Relaxed structures from a DFT study of these cases:
- a C dangling bond (backed by three Si) with P in place of the C near the interface of SiO2 on the polar faces of 4H-SiC
- a C dangling bond (backed by three Si) near the interface of SiO2 on the polar faces of 4H-SiC

They can include metastable forms and reference structures, such as a clean host or a free molecule. Learned potentials proposed many of the starting structures, and made any amorphous part.

A periodic cell (C90H7O63PSi120, charge -2), relaxed in r2SCAN:
281
Lattice="11.0972 0 0 -0.4268 11.089 0 -0.8096 0.6209 25.9901" pbc="T T T"
P 1.867 2.419 0.179
C 4.09 4.678 0.492
C 4.978 1.627 0.621
C 3.166 7.624 0.624
C 10.819 0.094 0.744
C 7.963 1.052 0.743
C 0.952 5.352 0.729
C 6.164 6.878 0.688
C 8.266 9.033 0.691
C 2.325 10.542 0.743
C 9.958 3.078 0.773
C 7.013 3.906 0.783
C 9.166 6.08 0.809
C 0.174 8.308 0.796
C 5.301 9.818 0.772
Si 3.726 2.936 1.205
Si 2.757 5.859 1.178
Si 5.736 5.159 1.302
Si 4.876 8.088 1.332
Si 1.894 8.815 1.335
Si 7.03 10.327 1.274
Si 4.035 11.05 1.349
Si 1.424 0.607 1.359
Si 6.605 2.184 1.356
Si 0.529 3.636 1.379
Si 8.709 4.334 1.388
Si -0.245 6.616 1.436
Si 7.845 7.337 1.354
Si 9.963 9.502 1.374
Si 9.643 1.375 1.491
C 3.618 2.9 3.143
C 2.749 5.843 3.121
C 1.466 0.664 3.243
C 6.588 2.155 3.234
C 0.61 3.616 3.248
C 5.724 5.12 3.198
C 7.868 7.323 3.235
C 4.872 8.077 3.212
C 1.901 8.801 3.223
C 7.029 10.31 3.189
C 4.034 11.04 3.226
C 9.594 1.393 3.324
C 8.728 4.361 3.261
C -0.235 6.582 3.284
C 9.992 9.527 3.257
Si 3.179 1.176 3.837
Si 5.308 3.388 3.834
Si 2.332 4.125 3.803
Si 4.442 6.346 3.815
Si 1.49 7.066 3.846
Si 6.582 8.575 3.831
Si 6.17 0.427 3.855
Si 0.206 1.895 3.889
Si 8.292 2.63 3.889
Si 10.44 4.849 3.887
Si 7.432 5.597 3.858
Si 9.573 7.809 3.887
Si 3.602 9.309 3.857
Si 0.617 10.023 3.872
Si 8.717 10.758 3.89
C 3.178 1.159 5.748
C 5.306 3.37 5.74
C 2.339 4.109 5.722
C 7.436 5.588 5.748
C 4.446 6.332 5.726
C 1.486 7.061 5.742
C 6.584 8.553 5.736
C 6.163 0.407 5.75
C 0.197 1.885 5.779
C 8.292 2.623 5.769
C 10.435 4.84 5.767
C 9.577 7.797 5.771
C 3.6 9.29 5.753
C 0.614 10.015 5.77
C 8.718 10.744 5.776
Si 1.478 0.658 6.393
Si 9.575 1.387 6.38
Si 6.582 2.13 6.376
Si 3.606 2.88 6.376
Si 0.637 3.618 6.372
Si 8.721 4.353 6.371
Si 5.725 5.101 6.359
Si 2.753 5.832 6.374
Si -0.221 6.569 6.37
Si 7.858 7.319 6.364
Si 4.877 8.058 6.368
Si 1.902 8.787 6.383
Si 10.005 9.523 6.394
Si 7.008 10.271 6.392
Si 4.029 11.014 6.382
C 5.725 5.112 8.247
C 7.86 7.332 8.245
C 1.477 0.67 8.29
C 9.575 1.393 8.259
C 6.579 2.127 8.264
C 3.611 2.886 8.286
C 0.642 3.626 8.257
C 8.729 4.358 8.254
C 2.757 5.84 8.279
C -0.216 6.583 8.252
C 4.883 8.065 8.268
C 1.905 8.795 8.281
C 10.009 9.537 8.284
C 7.012 10.279 8.288
C 4.031 11.022 8.286
Si 6.991 3.86 8.841
Si 9.16 6.114 8.834
Si 7.873 0.919 8.915
Si 4.88 1.652 8.939
Si 1.908 2.401 8.922
Si 10.037 3.11 8.853
Si 4.032 4.611 8.918
Si 1.051 5.346 8.907
Si 6.161 6.834 8.892
Si 3.187 7.565 8.915
Si 0.196 8.304 8.902
Si 8.294 9.049 8.906
Si 5.307 9.787 8.919
Si 2.329 10.524 8.913
Si -0.666 11.268 8.908
C 10.049 3.107 10.719
C 6.988 3.859 10.698
C 9.161 6.126 10.689
C 7.88 0.932 10.833
C 1.911 2.417 10.834
C 4.038 4.618 10.829
C 1.052 5.35 10.825
C 6.168 6.837 10.794
C 3.192 7.576 10.827
C 0.195 8.305 10.797
C 8.296 9.055 10.803
C 5.31 9.792 10.83
C 2.327 10.532 10.809
C -0.666 11.279 10.803
C 4.882 1.656 10.87
Si 8.732 4.363 11.122
Si 1.472 0.684 11.414
Si 5.771 5.097 11.4
Si -0.26 6.569 11.405
Si 7.884 7.308 11.399
Si 1.897 8.806 11.422
Si 10.013 9.549 11.402
Si 7.022 10.286 11.445
Si 9.594 1.434 11.458
Si 6.603 2.174 11.456
Si 3.605 2.907 11.5
Si 0.602 3.625 11.463
Si 2.766 5.85 11.458
Si 4.903 8.064 11.467
Si 4.022 11.005 11.478
C 8.737 4.339 12.851
C 1.479 0.675 13.277
C 5.815 5.079 13.285
C -0.286 6.537 13.309
C 7.9 7.273 13.301
C 1.878 8.795 13.305
C 10.016 9.562 13.279
C 7.02 10.281 13.341
C 9.586 1.456 13.44
C 6.618 2.178 13.395
C 0.565 3.627 13.421
C 2.78 5.859 13.371
C 4.918 8.055 13.418
C 4.021 10.98 13.408
C 3.581 2.92 13.472
Si 7.634 5.442 13.824
Si 8.355 2.873 13.91
Si 10.199 4.797 13.873
Si 4.551 6.298 13.926
Si 1.417 7.071 13.906
Si 9.596 7.817 13.853
Si 0.618 10.044 13.895
Si 8.729 10.784 13.937
Si 6.17 0.43 13.969
Si 3.164 1.147 13.966
Si 0.226 1.875 13.99
Si 5.346 3.412 13.964
Si 2.247 4.194 14.048
Si 6.661 8.528 13.971
Si 3.558 9.218 14.034
C 8.721 4.405 15.174
H 1.259 7.143 15.355
O 9.538 7.951 15.492
O 0.673 10.21 15.549
O 6.049 0.429 15.592
O 2.963 1.026 15.605
O 5.5 3.618 15.607
O 4.778 6.163 15.566
O 6.985 8.571 15.614
O 8.735 10.526 15.576
O 0.431 1.66 15.663
O 2.015 4.469 15.677
O 3.332 8.948 15.662
Si 8.487 9.014 16.135
Si 1.534 0.547 16.225
H 8.704 4.448 16.26
Si 5.187 4.913 16.523
Si 6.215 0.752 17.145
H 10.392 1.752 17.053
Si 2.409 5.132 17.105
O 2.447 6.75 17.113
Si 3.088 8.245 17.113
O 7.438 1.793 17.32
O 3.891 4.577 17.436
O 4.878 1.46 17.75
O 6.282 5.281 17.655
O 8.754 8.968 17.708
O 4.551 8.176 17.791
O 1.231 11.507 17.831
O 10.017 1.546 17.923
O 6.076 10.416 17.881
O 2.108 9.107 18.077
O 1.506 4.585 18.335
Si 8.609 2.157 18.372
O 8.723 3.778 18.522
Si 5.578 9.071 18.642
O 8.951 6.488 18.7
Si 8.394 7.996 18.941
Si 1.489 10.329 18.941
Si 4.559 2.218 19.15
O 6.782 8.074 19.057
Si 5.887 5.04 19.249
O 2.998 2.606 19.291
O 5.498 3.483 19.418
Si 8.706 5.083 19.485
O 0.075 10.007 19.643
Si 1.887 3.711 19.661
H 4.838 5.935 19.724
O 8.18 1.441 19.76
O 4.845 9.551 19.986
O 7.23 5.238 20.135
O 0.53 3.004 20.193
O 2.509 10.679 20.174
O 4.978 1.162 20.291
O 9.054 8.594 20.275
O 9.809 4.879 20.639
Si 4.062 10.768 20.684
Si -0.99 9.691 20.819
O 2.439 4.661 20.88
Si 8.685 1.165 21.266
Si -0.51 3.612 21.295
O 9.282 10.996 21.297
O 9.523 2.485 21.707
O 1.035 6.694 21.746
O -0.218 9.025 22.072
O 7.364 0.913 22.178
Si 1.657 5.256 22.184
O 4.531 10.674 22.229
O 0.418 4.22 22.492
Si 0.184 7.629 22.765
Si 5.641 11.541 23.063
O 9.937 6.808 23.187
O 2.546 5.533 23.499
O 5.27 1.638 23.767
O 1.135 7.887 24.046
O 8.843 4.468 24.076
O 4.094 3.709 24.206
O 6.654 8.275 24.247
O 2.716 1.502 24.295
O 9.681 2.01 24.287
O 5.095 5.996 24.287
O 3.923 8.17 24.265
O 2.346 10.081 24.303
O 8.71 10.362 24.307
O 6.169 10.686 24.308
O -0.004 11.271 24.314
Si 9.557 5.901 24.474
Si 3.69 5.188 24.61
Si 4.112 2.207 24.729
Si 5.319 7.518 24.817
Si 2.427 8.543 24.775
Si 7.313 9.68 24.835
Si 1.503 11.312 24.891
Si 9.62 11.627 24.878
Si 8.765 3.135 25.04
O 7.4 2.178 25.327
O -0.127 5.763 25.287
O 8.486 6.766 25.339
H 6.242 4.512 25.679
H -0.66 8.874 25.691
H 4.457 10.447 25.67

A periodic cell (C90H7O63PSi120, charge +3, net moment 1 μB), relaxed in r2SCAN:
281
Lattice="11.0972 0 0 -0.4268 11.089 0 -0.8096 0.6209 25.9901" pbc="T T T"
P 1.856 2.417 0.179
C 4.085 4.672 0.495
C 4.968 1.62 0.622
C 3.17 7.619 0.607
C 10.819 0.083 0.739
C 7.958 1.034 0.711
C 0.939 5.318 0.675
C 6.169 6.869 0.68
C 8.269 9.021 0.681
C 2.327 10.534 0.727
C 9.956 3.048 0.767
C 7.01 3.889 0.766
C 9.182 6.053 0.772
C 0.183 8.293 0.782
C 5.298 9.811 0.756
Si 3.724 2.936 1.206
Si 2.759 5.872 1.164
Si 7.019 10.322 1.247
Si 1.424 0.586 1.347
Si 6.598 2.171 1.342
Si 5.739 5.157 1.288
Si 7.836 7.346 1.347
Si 4.872 8.089 1.312
Si 1.902 8.813 1.327
Si 4.03 11.043 1.34
Si 0.495 3.636 1.384
Si 8.699 4.318 1.384
Si -0.253 6.631 1.444
Si 9.956 9.495 1.366
Si 9.618 1.354 1.482
C 3.619 2.901 3.136
C 2.74 5.845 3.111
C 1.462 0.67 3.23
C 6.592 2.151 3.225
C 0.605 3.615 3.243
C 5.724 5.117 3.187
C 7.874 7.319 3.223
C 4.873 8.072 3.199
C 1.9 8.805 3.216
C 9.994 9.52 3.246
C 7.029 10.311 3.172
C 4.031 11.035 3.221
C 9.595 1.387 3.316
C 8.725 4.361 3.252
C -0.232 6.574 3.277
Si 6.163 0.43 3.85
Si 3.18 1.18 3.831
Si 5.306 3.391 3.832
Si 2.336 4.129 3.799
Si 4.442 6.346 3.815
Si 1.494 7.08 3.845
Si 6.581 8.577 3.826
Si 0.201 1.894 3.902
Si 8.291 2.634 3.883
Si 10.427 4.851 3.889
Si 7.427 5.599 3.853
Si 9.569 7.816 3.891
Si 3.601 9.311 3.852
Si 0.613 10.028 3.868
Si 8.716 10.753 3.889
C 6.166 0.417 5.743
C 3.18 1.174 5.739
C 5.309 3.382 5.733
C 2.338 4.125 5.715
C 7.437 5.599 5.741
C 4.448 6.345 5.717
C 1.488 7.075 5.737
C 6.586 8.567 5.725
C 3.604 9.305 5.747
C 0.198 1.9 5.778
C 8.293 2.634 5.762
C 10.437 4.853 5.763
C 9.58 7.81 5.766
C 0.618 10.032 5.762
C 8.72 10.757 5.77
Si 1.481 0.671 6.393
Si 9.577 1.398 6.381
Si 6.582 2.137 6.372
Si 3.608 2.891 6.375
Si 0.636 3.629 6.374
Si 8.723 4.362 6.37
Si 5.724 5.111 6.355
Si 2.759 5.843 6.374
Si -0.219 6.581 6.37
Si 7.86 7.329 6.361
Si 4.88 8.068 6.364
Si 1.905 8.8 6.382
Si 10.009 9.536 6.395
Si 7.012 10.279 6.39
Si 4.033 11.027 6.38
C 8.727 4.362 8.248
C 5.722 5.116 8.239
C -0.215 6.586 8.245
C 7.859 7.338 8.235
C 1.477 0.675 8.285
C 9.575 1.396 8.257
C 6.578 2.13 8.256
C 3.609 2.889 8.277
C 0.641 3.632 8.257
C 2.756 5.845 8.273
C 4.883 8.068 8.259
C 1.904 8.801 8.273
C 10.009 9.541 8.279
C 7.011 10.284 8.282
C 4.031 11.025 8.279
Si 6.989 3.859 8.838
Si 9.162 6.119 8.829
Si 7.873 0.919 8.919
Si 4.881 1.652 8.94
Si 1.911 2.402 8.928
Si 10.037 3.111 8.857
Si 4.032 4.609 8.919
Si 1.054 5.349 8.915
Si 6.162 6.834 8.89
Si 3.189 7.568 8.917
Si 0.2 8.304 8.905
Si 8.297 9.049 8.906
Si 5.308 9.786 8.922
Si 2.332 10.525 8.916
Si -0.661 11.269 8.912
C 10.052 3.098 10.726
C 6.979 3.853 10.689
C 9.159 6.127 10.677
C 7.877 0.927 10.828
C 1.906 2.416 10.832
C 4.035 4.615 10.825
C 1.05 5.348 10.824
C 6.163 6.836 10.784
C 3.191 7.573 10.823
C 0.191 8.301 10.793
C 8.293 9.051 10.799
C 5.307 9.789 10.825
C 2.325 10.529 10.803
C -0.67 11.282 10.802
C 4.877 1.656 10.868
Si 8.713 4.375 11.112
Si 1.467 0.685 11.425
Si 5.761 5.104 11.402
Si -0.264 6.57 11.416
Si 7.872 7.311 11.403
Si 1.89 8.809 11.436
Si 10.007 9.552 11.414
Si 9.58 1.432 11.479
Si 6.6 2.172 11.468
Si 3.597 2.911 11.519
Si 0.601 3.633 11.481
Si 2.759 5.854 11.473
Si 4.895 8.07 11.479
Si 7.013 10.288 11.457
Si 4.016 11.006 11.495
C 8.76 4.321 12.837
C 1.481 0.679 13.275
C 5.826 5.077 13.274
C -0.282 6.534 13.312
C 7.908 7.265 13.292
C 1.88 8.797 13.303
C 10.02 9.559 13.277
C 7.024 10.278 13.337
C 9.589 1.449 13.445
C 6.623 2.176 13.394
C 0.573 3.627 13.421
C 2.789 5.861 13.373
C 4.925 8.055 13.412
C 4.022 10.979 13.407
C 3.588 2.924 13.473
Si 7.634 5.444 13.824
Si 8.352 2.88 13.914
Si 10.198 4.8 13.882
Si 1.42 7.08 13.927
Si 9.595 7.821 13.878
Si 0.617 10.053 13.915
Si 6.166 0.43 13.994
Si 3.165 1.152 13.988
Si 0.23 1.879 14.026
Si 5.349 3.417 13.992
Si 4.556 6.303 13.951
Si 6.661 8.532 13.992
Si 8.727 10.779 13.962
Si 2.246 4.204 14.078
Si 3.554 9.219 14.062
C 8.711 4.42 15.162
H 1.255 7.153 15.372
O 9.536 7.952 15.5
O 6.05 0.431 15.598
O 2.964 1.026 15.61
O 5.526 3.634 15.61
O 4.81 6.164 15.565
O 6.993 8.564 15.611
O 0.671 10.224 15.551
O 8.734 10.521 15.583
O 0.447 1.672 15.67
O 1.98 4.49 15.679
O 3.327 8.935 15.662
H 8.683 4.467 16.248
Si 8.487 9.013 16.17
Si 1.54 0.552 16.258
Si 5.193 4.918 16.554
Si 2.395 5.135 17.129
O 2.446 6.75 17.099
Si 3.087 8.244 17.14
Si 6.233 0.743 17.17
H 10.44 1.809 17.152
O 7.464 1.78 17.299
O 3.877 4.562 17.412
O 6.282 5.29 17.673
O 8.759 8.969 17.728
O 1.661 0.427 17.849
O 4.897 1.448 17.767
O 4.556 8.175 17.788
O 6.098 10.394 17.868
O 10.022 1.527 17.975
O 2.1 9.117 18.072
O 1.5 4.577 18.349
Si 8.608 2.162 18.383
O 8.729 3.785 18.493
O 8.961 6.488 18.694
Si 5.588 9.062 18.651
Si 8.396 7.985 18.962
Si 1.484 10.328 18.96
O 6.784 8.059 19.061
Si 4.571 2.214 19.166
O 3.008 2.603 19.288
Si 5.9 5.04 19.279
O 5.509 3.481 19.417
Si 8.719 5.08 19.474
O 0.063 10.009 19.64
Si 1.893 3.694 19.671
O 8.144 1.467 19.771
H 4.845 5.931 19.75
O 4.85 9.555 19.985
O 7.252 5.23 20.147
O 0.545 2.981 20.217
O 2.503 10.67 20.19
O 4.976 1.162 20.318
O 9.05 8.587 20.298
O 9.826 4.871 20.626
Si 4.058 10.762 20.681
Si 10.093 9.705 20.811
O 2.442 4.651 20.893
Si 8.676 1.177 21.262
Si -0.51 3.604 21.291
O 9.267 11.006 21.301
O 9.515 2.49 21.729
O 1.047 6.709 21.744
O -0.224 9.054 22.081
O 7.372 0.916 22.209
Si 1.645 5.257 22.169
O 4.52 10.657 22.237
O 0.398 4.239 22.506
Si 0.184 7.652 22.729
Si 5.637 11.521 23.042
O 9.936 6.816 23.168
O 2.522 5.538 23.513
O 5.273 1.604 23.8
O 1.113 7.9 24.048
O 8.813 4.466 24.091
O 4.089 3.702 24.227
O 2.684 1.526 24.32
O 9.701 2.005 24.297
O 5.105 5.975 24.302
O 3.93 8.152 24.258
O 6.685 8.237 24.26
O 2.382 10.084 24.307
O 8.719 10.34 24.316
O 6.159 10.66 24.308
O -0.001 11.246 24.315
Si 9.548 5.895 24.412
Si 3.684 5.188 24.576
Si 4.108 2.195 24.708
Si 2.429 8.533 24.73
Si 5.326 7.505 24.787
Si 7.311 9.666 24.803
Si 9.622 11.607 24.848
Si 1.508 11.299 24.858
Si 8.762 3.114 25.013
O 7.405 2.147 25.324
O -0.146 5.798 25.288
O 8.522 6.768 25.349
H 6.237 4.498 25.662
H -0.651 8.854 25.678
H 4.456 10.44 25.653

A periodic cell (C90H7O63PSi120, charge +4), relaxed in r2SCAN:
281
Lattice="11.0972 0 0 -0.4268 11.089 0 -0.8096 0.6209 25.9901" pbc="T T T"
P 1.858 2.418 0.171
C 4.086 4.672 0.492
C 4.966 1.619 0.618
C 3.172 7.621 0.601
C 10.82 0.08 0.732
C 7.958 1.032 0.7
C 0.935 5.301 0.654
C 6.173 6.867 0.675
C 8.272 9.021 0.676
C 5.297 9.811 0.75
C 2.327 10.538 0.721
C 9.956 3.04 0.758
C 7.008 3.886 0.76
C 9.193 6.043 0.755
C 0.188 8.29 0.776
Si 3.723 2.94 1.208
Si 2.764 5.88 1.164
Si 7.015 10.323 1.244
Si 1.42 0.587 1.346
Si 6.592 2.171 1.342
Si 5.738 5.159 1.288
Si 7.831 7.356 1.349
Si 4.872 8.092 1.311
Si 1.905 8.817 1.326
Si 4.028 11.046 1.339
Si 0.485 3.632 1.388
Si 8.697 4.315 1.382
Si 9.954 9.496 1.366
Si 9.616 1.35 1.481
Si -0.257 6.643 1.451
C 3.618 2.9 3.134
C 2.738 5.846 3.107
C 1.463 0.671 3.227
C 6.593 2.149 3.222
C 0.605 3.615 3.24
C 8.725 4.36 3.247
C 5.725 5.116 3.184
C 7.878 7.316 3.22
C 4.874 8.071 3.195
C 1.901 8.806 3.213
C 9.996 9.519 3.244
C 7.03 10.31 3.168
C 4.032 11.035 3.218
C 9.594 1.386 3.313
C -0.231 6.573 3.275
Si 6.163 0.429 3.85
Si 3.18 1.18 3.831
Si 5.306 3.391 3.832
Si 2.336 4.129 3.799
Si 4.443 6.346 3.815
Si 1.497 7.083 3.847
Si 6.58 8.578 3.826
Si 0.2 1.893 3.902
Si 8.29 2.632 3.883
Si 10.425 4.849 3.891
Si 7.426 5.598 3.854
Si 9.568 7.819 3.894
Si 3.602 9.311 3.852
Si 0.614 10.029 3.868
Si 8.716 10.753 3.889
C 6.167 0.417 5.741
C 3.18 1.174 5.737
C 5.309 3.381 5.731
C 2.337 4.125 5.714
C 7.437 5.598 5.74
C 4.447 6.345 5.715
C 1.488 7.075 5.736
C 6.586 8.566 5.723
C 3.604 9.305 5.745
C 0.198 1.9 5.777
C 8.293 2.634 5.761
C 10.437 4.853 5.762
C 9.581 7.81 5.766
C 0.619 10.033 5.761
C 8.721 10.757 5.769
Si 1.481 0.671 6.393
Si 9.577 1.399 6.38
Si 6.582 2.137 6.371
Si 3.608 2.891 6.374
Si 0.636 3.629 6.373
Si 8.722 4.362 6.37
Si 5.724 5.111 6.354
Si 2.758 5.843 6.373
Si -0.218 6.581 6.37
Si 7.86 7.329 6.36
Si 4.88 8.068 6.363
Si 1.906 8.801 6.382
Si 10.01 9.537 6.395
Si 7.013 10.279 6.389
Si 4.034 11.027 6.379
C 8.727 4.362 8.248
C 5.722 5.115 8.238
C -0.214 6.586 8.245
C 7.859 7.337 8.234
C 1.478 0.675 8.284
C 9.575 1.396 8.258
C 6.578 2.129 8.255
C 3.61 2.889 8.277
C 0.641 3.632 8.258
C 2.756 5.845 8.272
C 4.884 8.068 8.258
C 1.905 8.801 8.273
C 10.01 9.541 8.279
C 7.012 10.283 8.281
C 4.032 11.025 8.278
Si 6.988 3.858 8.837
Si 9.163 6.119 8.828
Si 7.874 0.918 8.919
Si 4.882 1.651 8.939
Si 1.912 2.401 8.927
Si 10.037 3.111 8.857
Si 4.032 4.609 8.918
Si 1.055 5.349 8.915
Si 6.163 6.833 8.888
Si 3.19 7.567 8.916
Si 0.201 8.304 8.904
Si 8.298 9.049 8.905
Si 5.309 9.785 8.921
Si 2.333 10.524 8.915
Si -0.66 11.269 8.912
C 10.053 3.097 10.73
C 6.978 3.853 10.689
C 9.159 6.129 10.677
C 7.877 0.928 10.829
C 1.906 2.417 10.832
C 4.035 4.616 10.825
C 1.051 5.349 10.824
C 6.163 6.836 10.783
C 3.191 7.573 10.822
C 0.191 8.301 10.793
C 8.293 9.052 10.798
C 5.307 9.79 10.824
C 2.325 10.529 10.802
C -0.67 11.283 10.802
C 4.877 1.656 10.868
Si 8.708 4.38 11.113
Si 1.466 0.687 11.427
Si 5.759 5.107 11.403
Si -0.265 6.572 11.418
Si 7.87 7.314 11.404
Si 1.888 8.81 11.437
Si 10.005 9.554 11.416
Si 9.578 1.433 11.483
Si 6.599 2.173 11.471
Si 3.596 2.914 11.522
Si 0.601 3.635 11.485
Si 2.758 5.855 11.476
Si 4.894 8.072 11.482
Si 7.012 10.29 11.459
Si 4.015 11.008 11.497
C 8.767 4.314 12.837
C 1.483 0.678 13.275
C 5.83 5.075 13.274
C -0.28 6.533 13.313
C 7.91 7.262 13.291
C 1.881 8.796 13.304
C 10.021 9.557 13.278
C 7.025 10.277 13.338
C 9.591 1.447 13.446
C 6.625 2.175 13.395
C 0.575 3.627 13.422
C 2.792 5.86 13.375
C 4.928 8.054 13.412
C 4.023 10.977 13.407
C 3.59 2.924 13.474
Si 7.633 5.445 13.831
Si 8.351 2.881 13.922
Si 10.198 4.801 13.888
Si 1.419 7.081 13.935
Si 9.595 7.822 13.884
Si 0.616 10.054 13.921
Si 6.165 0.431 14.002
Si 3.165 1.154 13.995
Si 0.23 1.88 14.034
Si 5.349 3.418 14
Si 4.556 6.304 13.958
Si 6.66 8.533 13.998
Si 8.727 10.779 13.969
Si 2.245 4.206 14.087
Si 3.553 9.22 14.069
C 8.707 4.423 15.165
H 1.253 7.154 15.378
O 9.536 7.952 15.504
O 6.049 0.429 15.602
O 2.964 1.026 15.613
O 5.53 3.636 15.614
O 4.815 6.163 15.568
O 6.995 8.563 15.614
O 0.67 10.226 15.554
O 8.735 10.52 15.586
O 0.449 1.674 15.673
O 1.974 4.493 15.682
O 3.324 8.931 15.664
Si 8.488 9.013 16.179
Si 1.54 0.552 16.266
H 8.678 4.471 16.251
Si 5.193 4.918 16.564
Si 2.392 5.135 17.137
O 2.444 6.749 17.1
Si 3.087 8.243 17.148
Si 6.236 0.741 17.177
H 10.454 1.833 17.175
O 7.468 1.778 17.294
O 3.873 4.559 17.412
O 6.28 5.291 17.681
O 8.76 8.969 17.735
O 4.901 1.448 17.771
O 4.558 8.173 17.787
O 1.661 0.429 17.854
O 6.102 10.391 17.869
O 10.023 1.528 17.982
O 2.099 9.119 18.073
Si 8.608 2.163 18.384
O 1.498 4.574 18.354
O 8.729 3.787 18.489
O 8.962 6.488 18.694
Si 5.588 9.059 18.653
Si 8.395 7.983 18.968
Si 1.481 10.327 18.964
O 6.784 8.056 19.064
Si 4.572 2.213 19.172
O 3.008 2.599 19.29
Si 5.9 5.04 19.288
O 5.508 3.482 19.423
Si 8.72 5.08 19.474
O 0.057 10.009 19.637
Si 1.893 3.688 19.675
O 8.139 1.471 19.771
H 4.845 5.93 19.76
O 4.845 9.552 19.983
O 0.546 2.976 20.225
O 7.255 5.229 20.151
O 2.497 10.667 20.196
O 4.975 1.159 20.323
O 9.048 8.584 20.305
O 9.828 4.87 20.624
Si 4.054 10.759 20.68
Si 10.088 9.709 20.809
O 2.442 4.647 20.897
Si 8.672 1.18 21.26
Si -0.512 3.603 21.29
O 9.263 11.008 21.302
O 9.511 2.492 21.733
O 1.051 6.712 21.741
O -0.223 9.063 22.08
O 7.37 0.917 22.212
Si 1.641 5.257 22.166
O 4.517 10.65 22.238
O 0.391 4.245 22.51
Si 0.188 7.66 22.718
Si 5.634 11.516 23.035
O 9.937 6.821 23.158
O 2.515 5.538 23.516
O 5.27 1.593 23.805
O 1.113 7.906 24.044
O 8.808 4.465 24.087
O 4.095 3.702 24.225
O 2.673 1.537 24.321
O 9.699 2 24.294
O 5.107 5.973 24.299
O 3.934 8.155 24.254
O 6.697 8.226 24.261
O 2.391 10.09 24.304
O 8.722 10.332 24.313
O 6.157 10.651 24.304
O 0 11.241 24.309
Si 9.546 5.892 24.388
Si 3.685 5.188 24.566
Si 4.105 2.195 24.7
Si 2.432 8.537 24.718
Si 5.329 7.503 24.779
Si 7.312 9.663 24.794
Si 1.508 11.3 24.849
Si 9.623 11.601 24.838
Si 8.76 3.109 25.002
O 7.402 2.142 25.32
O -0.152 5.817 25.285
O 8.536 6.769 25.348
H 4.455 10.441 25.647
H 6.235 4.494 25.655
H -0.647 8.85 25.672
